Relaxed structures: P6/mmm NbAu2(10-10) on Pm-3m RuAl(110)

6 cells of NbAu2(10-10) on 6 of RuAl(110), with [0001] along [1-10]; the film is strained by +2.7% and −3.9% in the plane and +1.7% along its normal. The learned potential PET-MAD placed the film on the substrate, for up to three pairs of terminations. DFT then relaxed up to 6 Å on each side of the interface, with the rest of the substrate held and the rest of the film rigid, and the same atoms of each slab alone.

The interface (36 Al, 36 Au, 18 Nb and 36 Ru atoms), relaxed in r2SCAN+rVV10:
126
Lattice="0 8.4249 0 -8.9359 0 0 0 0 38.4" pbc="T T F"
Ru -8.933 2.103 7.482
Ru -5.954 2.103 7.482
Ru -2.975 2.103 7.482
Al -7.444 4.21 7.516
Al -4.465 4.21 7.516
Al -1.486 4.21 7.516
Ru -8.933 6.316 7.482
Ru -5.954 6.316 7.482
Ru -2.975 6.316 7.482
Al -7.444 8.422 7.516
Al -4.465 8.422 7.516
Al -1.486 8.422 7.516
Al -7.445 2.102 9.554
Al -4.466 2.102 9.554
Al -1.487 2.102 9.554
Ru -8.934 4.208 9.588
Ru -5.955 4.208 9.588
Ru -2.977 4.208 9.588
Al -7.445 6.315 9.554
Al -4.466 6.315 9.554
Al -1.487 6.315 9.554
Ru -8.934 8.421 9.588
Ru -5.955 8.421 9.588
Ru -2.977 8.421 9.588
Ru -8.934 2.105 11.657
Ru -5.956 2.105 11.657
Ru -2.977 2.105 11.657
Al -7.445 4.211 11.673
Al -4.467 4.211 11.673
Al -1.488 4.211 11.673
Ru -8.934 6.317 11.657
Ru -5.956 6.317 11.657
Ru -2.977 6.317 11.657
Al -7.445 8.423 11.673
Al -4.467 8.423 11.673
Al -1.488 8.423 11.673
Al -7.456 2.106 13.734
Al -4.465 2.106 13.717
Al -1.48 2.106 13.735
Ru -5.968 4.217 13.77
Ru -2.967 4.218 13.768
Ru 0.001 4.224 13.793
Al -7.447 6.318 13.786
Al -4.467 6.318 13.768
Al -1.488 6.318 13.783
Ru -8.935 8.412 13.792
Ru -5.968 8.419 13.77
Ru -2.967 8.418 13.768
Ru -5.936 2.107 15.79
Ru -2.998 2.107 15.795
Ru -0.001 2.107 15.823
Al -4.467 4.227 15.833
Al -4.467 8.411 15.832
Al -7.47 4.227 15.918
Al -1.466 4.225 15.917
Ru -5.939 6.319 15.908
Ru -2.995 6.319 15.907
Ru -0.003 6.319 15.918
Al -7.471 8.411 15.917
Al -1.466 8.413 15.916
Al -7.468 2.107 17.743
Al -1.463 2.107 17.759
Al -7.456 6.321 17.895
Al -1.493 6.321 17.902
Ru -5.948 0.042 18.02
Ru -2.994 0.047 18.017
Al -4.475 2.107 17.974
Ru -5.948 4.174 18.021
Ru -2.994 4.169 18.02
Al -4.47 6.321 18.107
Ru -8.933 0.053 18.263
Ru -8.932 4.162 18.266
Nb -6.54 4.822 20.196
Nb -2.481 4.829 20.209
Au -0.038 6.324 20.202
Nb -6.541 7.827 20.196
Nb -2.48 7.821 20.208
Nb -6.552 2.114 20.254
Nb -2.478 2.114 20.253
Au -0.048 0.665 21.055
Au -0.048 3.56 21.058
Au -4.517 6.325 21.488
Au -4.513 0.721 21.597
Au -4.513 3.506 21.599
Au -6.896 0.7 22.842
Au -2.134 0.701 22.844
Au -6.895 3.529 22.843
Au -2.134 3.528 22.845
Au -6.979 6.327 22.759
Au -2.059 6.327 22.765
Nb -4.516 2.115 24.215
Nb -0.048 2.115 24.167
Nb -0.048 4.905 24.219
Nb -4.517 4.957 24.157
Nb -4.517 7.698 24.156
Nb -0.048 7.749 24.218
Au -6.751 0.712 25.517
Au -2.283 0.712 25.517
Au -6.751 3.52 25.517
Au -2.283 3.52 25.517
Au -6.751 6.328 25.517
Au -2.283 6.328 25.517
Au -4.517 0.705 26.9
Au -0.049 0.705 26.9
Au -4.517 3.513 26.9
Au -0.049 3.513 26.9
Au -4.517 6.321 26.9
Au -0.049 6.321 26.9
Nb -6.748 2.113 28.264
Nb -2.28 2.113 28.264
Nb -6.748 4.921 28.264
Nb -2.28 4.921 28.264
Nb -6.748 7.73 28.264
Nb -2.28 7.73 28.264
Au -4.515 0.71 29.569
Au -0.047 0.71 29.569
Au -4.515 3.518 29.569
Au -0.047 3.518 29.569
Au -4.515 6.327 29.569
Au -0.047 6.327 29.569
Au -6.751 0.718 31.015
Au -2.283 0.718 31.015
Au -6.751 3.526 31.015
Au -2.283 3.526 31.015
Au -6.751 6.335 31.015
Au -2.283 6.335 31.015

The strained slab of P6/mmm NbAu2(10-10) alone (36 Au and 18 Nb atoms), relaxed in r2SCAN+rVV10:
54
Lattice="0 8.4249 0 -8.9359 0 0 0 0 24" pbc="T T F"
Nb -6.751 2.127 6.649
Nb -2.283 2.127 6.649
Nb -6.751 4.935 6.649
Nb -2.283 4.935 6.649
Nb -6.751 7.743 6.649
Nb -2.283 7.743 6.649
Au -4.517 0.723 7.534
Au -0.049 0.723 7.534
Au -4.517 3.531 7.534
Au -0.049 3.531 7.534
Au -4.517 6.339 7.534
Au -0.049 6.339 7.534
Au -6.751 0.723 9.14
Au -2.283 0.723 9.14
Au -6.751 3.532 9.14
Au -2.283 3.532 9.14
Au -6.751 6.34 9.14
Au -2.283 6.34 9.14
Nb -4.517 2.128 10.448
Nb -0.049 2.128 10.448
Nb -4.517 4.936 10.448
Nb -0.049 4.936 10.448
Nb -4.517 7.745 10.448
Nb -0.049 7.745 10.448
Au -6.751 0.726 11.809
Au -2.283 0.726 11.809
Au -6.751 3.535 11.809
Au -2.283 3.535 11.809
Au -6.751 6.343 11.809
Au -2.283 6.343 11.809
Au -4.517 0.719 13.192
Au -0.049 0.719 13.192
Au -4.517 3.528 13.192
Au -0.049 3.528 13.192
Au -4.517 6.336 13.192
Au -0.049 6.336 13.192
Nb -6.748 2.128 14.557
Nb -2.28 2.128 14.557
Nb -6.748 4.936 14.557
Nb -2.28 4.936 14.557
Nb -6.748 7.744 14.557
Nb -2.28 7.744 14.557
Au -4.515 0.725 15.862
Au -0.047 0.725 15.862
Au -4.515 3.533 15.862
Au -0.047 3.533 15.862
Au -4.515 6.341 15.862
Au -0.047 6.341 15.862
Au -6.751 0.733 17.308
Au -2.283 0.733 17.308
Au -6.751 3.541 17.308
Au -2.283 3.541 17.308
Au -6.751 6.349 17.308
Au -2.283 6.349 17.308

The interface (36 Al, 36 Au, 18 Nb and 36 Ru atoms), relaxed in r2SCAN+rVV10:
126
Lattice="0 8.4249 0 -8.9359 0 0 0 0 38.4" pbc="T T F"
Ru -8.933 2.103 7.452
Ru -5.954 2.103 7.452
Ru -2.975 2.103 7.452
Al -7.444 4.21 7.486
Al -4.465 4.21 7.486
Al -1.486 4.21 7.486
Ru -8.933 6.316 7.452
Ru -5.954 6.316 7.452
Ru -2.975 6.316 7.452
Al -7.444 8.422 7.486
Al -4.465 8.422 7.486
Al -1.486 8.422 7.486
Al -7.445 2.102 9.524
Al -4.466 2.102 9.524
Al -1.487 2.102 9.524
Al -7.445 6.315 9.524
Al -4.466 6.315 9.524
Al -1.487 6.315 9.524
Ru -8.934 4.208 9.558
Ru -5.955 4.208 9.558
Ru -2.977 4.208 9.558
Ru -8.934 8.421 9.558
Ru -5.955 8.421 9.558
Ru -2.977 8.421 9.558
Ru -8.934 2.105 11.627
Ru -5.956 2.105 11.627
Ru -2.977 2.105 11.627
Al -7.445 4.211 11.643
Al -4.467 4.211 11.643
Al -1.488 4.211 11.643
Ru -8.934 6.317 11.627
Ru -5.956 6.317 11.627
Ru -2.977 6.317 11.627
Al -7.445 8.423 11.643
Al -4.467 8.423 11.643
Al -1.488 8.423 11.643
Ru -5.962 0.006 13.729
Ru -2.971 0.006 13.729
Ru -5.963 4.2 13.727
Ru -2.97 4.2 13.727
Al -7.44 6.315 13.693
Al -4.467 6.316 13.7
Al -1.493 6.315 13.693
Al -7.452 2.103 13.751
Al -4.467 2.103 13.762
Al -1.482 2.103 13.751
Ru -8.935 4.207 13.783
Ru -8.935 8.422 13.782
Al -4.467 0.004 15.79
Al -4.467 4.201 15.78
Ru -8.935 6.315 15.787
Ru -5.967 6.315 15.768
Ru -2.967 6.315 15.768
Al -7.451 0.009 15.899
Al -1.483 0.009 15.899
Ru -8.935 2.099 15.898
Ru -5.975 2.103 15.874
Ru -2.959 2.103 15.874
Al -7.453 4.193 15.898
Al -1.48 4.193 15.898
Al -7.521 6.31 17.746
Al -1.413 6.31 17.746
Al -7.479 2.099 17.949
Al -4.467 2.097 17.938
Al -1.454 2.098 17.949
Ru -5.894 4.275 17.884
Ru -3.04 4.275 17.884
Al -4.467 6.321 17.872
Ru -5.903 8.357 17.892
Ru -3.031 8.357 17.892
Ru -8.935 4.224 18.546
Ru -8.935 8.385 18.579
Au -6.484 6.348 19.977
Au -2.449 6.348 19.977
Au -6.667 0.762 20.179
Au -2.267 0.761 20.179
Au -6.662 3.502 20.177
Au -2.272 3.501 20.177
Nb 0.001 4.905 21.113
Nb -8.935 7.824 21.22
Nb -8.935 2.145 21.378
Nb -4.467 4.905 21.419
Nb -4.467 7.794 21.43
Nb -4.467 2.132 21.478
Au -6.734 6.35 22.674
Au -2.2 6.35 22.674
Au -6.718 0.725 22.811
Au -2.216 0.725 22.811
Au -6.722 3.557 22.808
Au -2.212 3.557 22.807
Au -4.467 6.345 24.13
Au -8.934 0.732 24.194
Au -4.466 0.726 24.179
Au -8.934 3.54 24.196
Au -4.466 3.542 24.175
Au -8.935 6.349 24.16
Nb -6.7 2.135 25.514
Nb -2.232 2.135 25.514
Nb -6.7 4.944 25.514
Nb -2.232 4.944 25.514
Nb -6.7 7.752 25.514
Nb -2.232 7.752 25.514
Au -8.935 0.728 26.843
Au -4.467 0.728 26.843
Au -8.935 3.536 26.843
Au -4.467 3.536 26.843
Au -8.935 6.344 26.843
Au -4.467 6.344 26.843
Au -6.701 0.736 28.255
Au -2.233 0.736 28.255
Au -6.701 3.545 28.255
Au -2.233 3.545 28.255
Au -6.701 6.353 28.255
Au -2.233 6.353 28.255
Nb -4.468 2.137 29.553
Nb 0 2.137 29.553
Nb -4.468 4.945 29.553
Nb 0 4.945 29.553
Nb -4.468 7.754 29.553
Nb 0 7.754 29.553
Au -6.7 0.737 30.978
Au -2.232 0.737 30.978
Au -6.7 3.545 30.978
Au -2.232 3.545 30.978
Au -6.7 6.353 30.978
Au -2.232 6.353 30.978

The strained slab of P6/mmm NbAu2(10-10) alone (36 Au and 18 Nb atoms), relaxed in r2SCAN+rVV10:
54
Lattice="0 8.4249 0 -8.9359 0 0 0 0 24" pbc="T T F"
Au -6.699 0.728 6.487
Au -2.229 0.728 6.487
Au -6.698 3.536 6.487
Au -2.231 3.536 6.486
Au -6.698 6.344 6.487
Au -2.231 6.344 6.487
Nb -8.935 2.13 7.911
Nb -4.468 2.13 7.912
Nb -8.935 4.939 7.911
Nb -4.467 4.938 7.91
Nb -4.467 7.747 7.911
Nb 0.001 7.747 7.911
Au -6.701 0.725 9.225
Au -2.233 0.726 9.225
Au -6.701 3.534 9.225
Au -2.233 3.534 9.224
Au -6.701 6.342 9.225
Au -2.233 6.342 9.224
Au -4.467 0.73 10.658
Au 0.001 0.73 10.658
Au -4.467 3.539 10.658
Au 0 3.539 10.658
Au -4.467 6.347 10.658
Au 0.001 6.347 10.658
Nb -6.701 2.135 12.003
Nb -2.234 2.135 12.003
Nb -6.701 4.943 12.003
Nb -2.234 4.943 12.003
Nb -6.701 7.752 12.003
Nb -2.234 7.752 12.003
Au -4.468 0.728 13.333
Au 0 0.728 13.333
Au -4.468 3.536 13.333
Au 0 3.536 13.333
Au -4.468 6.344 13.333
Au 0 6.344 13.333
Au -6.702 0.736 14.744
Au -2.234 0.736 14.744
Au -6.702 3.545 14.744
Au -2.234 3.545 14.744
Au -6.702 6.353 14.744
Au -2.234 6.353 14.744
Nb -4.469 2.137 16.042
Nb -0.001 2.137 16.042
Nb -4.469 4.945 16.042
Nb -0.001 4.945 16.042
Nb -4.469 7.754 16.042
Nb -0.001 7.754 16.042
Au -6.701 0.736 17.468
Au -2.233 0.736 17.468
Au -6.701 3.545 17.468
Au -2.233 3.545 17.468
Au -6.701 6.353 17.468
Au -2.233 6.353 17.468
